Relaxed point defects in Zr3InN (Cmcm)

Each is one defect in a periodic cell, named by the atoms that it adds and removes. Nearby atoms may have rearranged, and its site needn't be the most stable one. Unless it was free, the lattice is the bulk crystal's, which may come from another functional.

One N vacancy (In12N11Zr36), relaxed in r2SCAN:
59
Lattice="-10.1496 0 0 5.0748 5.9639 9.1877 0 23.8554 18.3754" pbc="T T T"
N -6.732 0 0
N -3.417 0 0
In -8.466 2.963 2.306
In -5.075 2.955 2.295
In -1.683 2.963 2.306
Zr -6.765 4.521 4.264
Zr -3.385 4.521 4.264
Zr 0 4.515 4.267
N -8.456 5.965 4.595
N -1.694 5.965 4.595
Zr -5.075 5.538 6.874
Zr -1.703 5.531 6.892
Zr 1.703 5.531 6.892
In -5.075 8.944 6.906
Zr 0 7.412 8.844
Zr -3.295 7.438 8.851
Zr 3.295 7.438 8.851
N -6.762 11.928 9.188
N -3.388 11.928 9.188
N 0 11.928 9.188
Zr -8.451 10.478 9.521
Zr -5.075 10.474 9.525
Zr -1.699 10.478 9.521
Zr 0 12.347 11.485
Zr -6.756 12.373 11.488
Zr -3.394 12.373 11.488
In -8.463 14.876 11.49
In -1.687 14.876 11.49
Zr 0 16.45 13.441
Zr -6.773 16.434 13.46
Zr -3.376 16.434 13.46
N 0 11.941 13.783
N -8.456 17.891 13.781
N -5.075 17.878 13.78
N -1.694 17.891 13.781
Zr -5.075 13.37 14.122
Zr -1.699 13.386 14.103
Zr 1.699 13.386 14.103
In -3.388 14.943 16.073
In 3.388 14.943 16.073
Zr -1.681 17.447 16.075
Zr 1.681 17.447 16.075
Zr -5.075 17.472 16.078
Zr -3.376 19.341 18.042
Zr 0 19.345 18.038
Zr 3.376 19.341 18.042
Zr -8.37 22.381 18.713
Zr -5.075 22.407 18.719
Zr -1.779 22.381 18.713
In 0 20.876 20.657
Zr -6.777 24.289 20.671
Zr -3.372 24.289 20.671
Zr 0 24.281 20.69
Zr -5.075 25.304 23.296
Zr -1.69 25.298 23.299
Zr 1.69 25.298 23.299
In -3.391 26.857 25.258
In 0 26.865 25.268
In 3.391 26.857 25.258

One interstitial O atom (In14N14OZr42), relaxed in r2SCAN with the lattice free:
71
Lattice="0 0 9.2162 11.8491 5.9695 0 23.6982 23.8782 0" pbc="T T T"
N 16.93 11.944 0
N 22.007 17.913 0
N 23.724 23.857 0.008
N 27.063 23.857 0.008
Zr 6.771 4.526 0.331
Zr 11.856 10.49 0.325
Zr 15.232 10.49 0.325
Zr 16.932 16.459 0.333
Zr 20.317 16.465 0.331
Zr 33.854 28.398 0.333
Zr 25.393 22.391 0.398
In 5.081 2.957 2.3
Zr 8.464 6.406 2.3
Zr 11.832 6.411 2.3
In 10.158 8.927 2.3
In 13.544 8.957 2.3
Zr 13.544 12.379 2.3
Zr 16.934 12.358 2.3
In 15.27 14.87 2.3
In 18.618 14.895 2.3
Zr 18.624 18.345 2.3
Zr 22.003 18.328 2.3
In 23.667 20.84 2.3
Zr 27.105 24.319 2.3
In 32.168 26.834 2.3
Zr 25.393 22.391 4.201
Zr 6.771 4.526 4.269
Zr 11.856 10.49 4.274
Zr 15.232 10.49 4.274
Zr 16.932 16.459 4.266
Zr 20.317 16.465 4.269
Zr 33.854 28.398 4.266
N 8.465 5.961 4.602
N 13.544 11.936 4.606
N 16.93 11.944 4.599
N 18.623 17.9 4.602
N 22.007 17.913 4.599
N 23.724 23.857 4.592
N 27.063 23.857 4.592
Zr 1.695 1.46 4.892
Zr 10.152 7.401 4.932
Zr 15.229 13.376 4.944
Zr 18.631 13.385 4.935
Zr 23.708 19.346 4.944
Zr 20.306 19.355 4.935
Zr 28.785 25.31 4.932
O 1.695 0.861 6.908
In 3.521 3.074 6.908
Zr 8.461 5.522 6.908
In 11.718 9.044 6.908
Zr 13.544 11.483 6.908
Zr 16.948 11.562 6.908
In 16.929 14.946 6.908
In 20.322 14.955 6.908
Zr 18.627 17.461 6.908
Zr 21.989 17.531 6.908
In 22.008 20.916 6.908
In 25.393 20.947 6.908
Zr 23.706 23.46 6.908
Zr 27.08 23.46 6.908
In 30.464 26.894 6.908
Zr 1.695 1.46 8.923
Zr 10.152 7.401 8.883
Zr 15.229 13.376 8.871
Zr 18.631 13.385 8.88
Zr 23.708 19.346 8.871
Zr 20.306 19.355 8.88
Zr 28.785 25.31 8.883
N 8.465 5.961 9.214
N 13.544 11.936 9.209
N 18.623 17.9 9.214

One interstitial F atom (FIn14N14Zr42), relaxed in r2SCAN with the lattice free:
71
Lattice="0 0 9.2132 11.8462 5.9744 0 23.6924 23.8977 0" pbc="T T T"
N 16.941 11.966 0
N 22.008 17.941 0
Zr 6.777 4.538 0.331
Zr 11.865 10.522 0.327
Zr 15.237 10.522 0.327
Zr 16.938 16.483 0.33
Zr 20.324 16.487 0.331
Zr 33.856 28.432 0.33
Zr 25.397 22.429 0.38
In 5.086 2.963 2.299
Zr 8.478 6.42 2.299
Zr 11.87 6.424 2.299
In 10.17 8.937 2.299
In 13.551 9.001 2.299
Zr 13.551 12.421 2.299
Zr 16.943 12.392 2.299
In 15.271 14.908 2.299
In 18.633 14.92 2.299
Zr 18.624 18.368 2.299
Zr 22.005 18.367 2.299
In 23.677 20.883 2.299
Zr 27.078 24.347 2.299
In 32.161 26.869 2.299
Zr 25.397 22.429 4.218
Zr 6.777 4.538 4.267
Zr 11.865 10.522 4.271
Zr 15.237 10.522 4.271
Zr 16.938 16.483 4.268
Zr 20.324 16.487 4.267
Zr 33.856 28.432 4.268
N 8.475 5.978 4.6
N 13.551 11.974 4.601
N 16.941 11.966 4.598
N 18.627 17.926 4.6
N 22.008 17.941 4.598
N 23.739 23.886 4.62
N 27.055 23.886 4.62
Zr 1.705 1.511 4.826
Zr 10.179 7.413 4.948
Zr 15.245 13.411 4.939
Zr 18.648 13.403 4.924
Zr 20.3 19.378 4.924
Zr 23.703 19.385 4.939
Zr 28.769 25.337 4.948
In 3.479 3.099 6.906
Zr 8.479 5.529 6.906
In 11.776 9.073 6.906
Zr 13.551 11.534 6.906
Zr 16.953 11.571 6.906
In 16.983 14.931 6.906
In 20.33 14.974 6.906
Zr 18.623 17.478 6.906
Zr 21.995 17.545 6.906
In 21.966 20.905 6.906
In 25.397 20.952 6.906
Zr 23.607 23.371 6.906
Zr 27.188 23.371 6.906
F 25.397 24.632 6.906
In 30.465 26.923 6.906
Zr 10.179 7.413 8.863
Zr 15.245 13.411 8.872
Zr 18.648 13.403 8.888
Zr 20.3 19.378 8.888
Zr 23.703 19.385 8.872
Zr 28.769 25.337 8.863
Zr 1.705 1.511 8.985
N 8.475 5.978 9.211
N 13.551 11.974 9.211
N 18.627 17.926 9.211
N 23.739 23.886 9.192
N 27.055 23.886 9.192

One interstitial Cl atom (ClIn14N14Zr42), relaxed in r2SCAN with the lattice free:
71
Lattice="0 0.0078 9.2102 11.8882 6.0196 0.005 23.7764 24.0784 0.0202" pbc="T T T"
Zr 6.803 4.592 0.32
Zr 11.882 10.612 0.325
Zr 15.286 10.743 0.343
Zr 17.004 16.543 0.329
Zr 20.403 16.582 0.335
Zr 25.457 22.563 0.334
Zr 33.947 28.621 0.345
Cl 3.398 2.373 0.889
Zr 11.875 6.385 2.284
Zr 8.504 6.461 2.292
In 10.177 8.999 2.299
Zr 13.573 12.514 2.308
Zr 17 12.514 2.308
In 15.286 15.022 2.314
In 18.709 15.014 2.308
Zr 18.697 18.425 2.294
Zr 22.069 18.5 2.302
In 23.752 21.034 2.313
Zr 27.175 24.416 2.337
In 32.284 27.057 2.314
In 5.458 2.983 2.474
In 13.227 9.003 2.479
Zr 15.286 10.613 4.236
Zr 6.837 4.653 4.324
Zr 11.848 10.672 4.329
Zr 17.003 16.564 4.278
Zr 20.385 16.607 4.272
Zr 25.458 22.583 4.283
Zr 33.964 28.646 4.282
N 8.522 6.057 4.605
N 13.583 12.067 4.604
N 16.99 12.067 4.604
N 18.678 18.037 4.604
N 22.051 18.097 4.615
N 27.175 24.02 4.612
N 23.783 24.057 4.609
Zr 10.214 7.469 4.923
Zr 15.286 13.5 4.944
Zr 18.694 13.527 4.948
Zr 20.359 19.508 4.933
Zr 1.721 1.395 4.959
Zr 23.767 19.547 4.953
Zr 28.852 25.473 4.98
In 3.398 3.096 6.829
Zr 8.496 5.597 6.901
In 11.882 9.075 6.899
Zr 13.597 11.626 6.902
Zr 16.976 11.626 6.902
In 16.994 15.055 6.9
In 20.427 15.073 6.901
Zr 18.705 17.566 6.891
Zr 22.077 17.636 6.911
In 22.034 21.093 6.906
In 25.467 21.075 6.905
Zr 23.757 23.586 6.896
Zr 27.175 23.555 6.902
In 30.579 27.134 6.915
Zr 1.632 1.359 8.77
Zr 28.94 25.437 8.79
Zr 10.191 7.444 8.851
Zr 18.7 13.517 8.868
Zr 15.286 13.558 8.865
Zr 20.382 19.483 8.861
Zr 23.761 19.536 8.873
N 8.49 6.02 9.203
N 13.565 12.1 9.2
N 17.008 12.1 9.2
N 18.711 18.009 9.2
N 22.083 18.059 9.213
N 27.175 23.903 9.153
N 23.75 24.029 9.206

One interstitial C atom (CIn14N14Zr42), relaxed in r2SCAN with the lattice free:
71
Lattice="0 0 9.2499 11.8572 5.9478 0 23.7144 23.791 0" pbc="T T T"
N 27.102 23.788 0.001
Zr 15.245 10.438 0.216
Zr 6.817 4.498 0.302
Zr 11.816 10.446 0.302
Zr 16.933 16.4 0.337
Zr 20.316 16.393 0.331
Zr 25.414 22.348 0.337
Zr 33.889 28.288 0.331
In 5.096 2.968 2.306
Zr 8.501 6.378 2.306
Zr 11.854 6.377 2.306
In 10.153 8.895 2.306
In 13.537 8.916 2.306
C 15.245 10.735 2.306
Zr 13.595 12.204 2.306
Zr 16.895 12.204 2.306
In 15.245 14.785 2.306
In 18.606 14.817 2.306
Zr 18.636 18.272 2.306
Zr 21.989 18.273 2.306
In 23.741 20.765 2.306
Zr 27.102 24.21 2.306
In 32.194 26.738 2.306
Zr 6.817 4.498 4.31
Zr 11.816 10.446 4.31
Zr 16.933 16.4 4.275
Zr 20.316 16.393 4.281
Zr 25.414 22.348 4.275
Zr 33.889 28.288 4.281
Zr 15.245 10.438 4.396
N 8.483 5.95 4.618
N 18.633 17.832 4.619
N 22.007 17.846 4.618
N 23.714 23.78 4.619
N 27.102 23.788 4.612
N 13.56 11.901 4.656
N 16.93 11.901 4.656
Zr 1.695 1.436 4.946
Zr 28.795 25.227 4.946
Zr 10.17 7.387 4.952
Zr 18.645 13.332 4.961
Zr 15.245 13.369 5.004
Zr 20.32 19.283 4.952
Zr 23.702 19.28 4.961
In 3.388 2.922 6.931
Zr 8.481 5.503 6.931
In 11.864 8.93 6.931
Zr 13.499 11.452 6.931
Zr 16.991 11.452 6.931
In 16.97 14.911 6.931
In 20.316 14.888 6.931
Zr 18.633 17.421 6.931
Zr 22.009 17.399 6.931
In 22.031 20.836 6.931
In 25.378 20.859 6.931
Zr 23.714 23.369 6.931
Zr 27.102 23.354 6.931
In 30.483 26.773 6.931
Zr 1.695 1.436 8.916
Zr 10.17 7.387 8.91
Zr 18.645 13.332 8.901
Zr 15.245 13.369 8.858
Zr 20.32 19.283 8.91
Zr 23.702 19.28 8.901
Zr 28.795 25.227 8.916
N 8.483 5.95 9.244
N 13.56 11.901 9.206
N 16.93 11.901 9.206
N 18.633 17.832 9.243
N 22.007 17.846 9.244
N 23.714 23.78 9.243
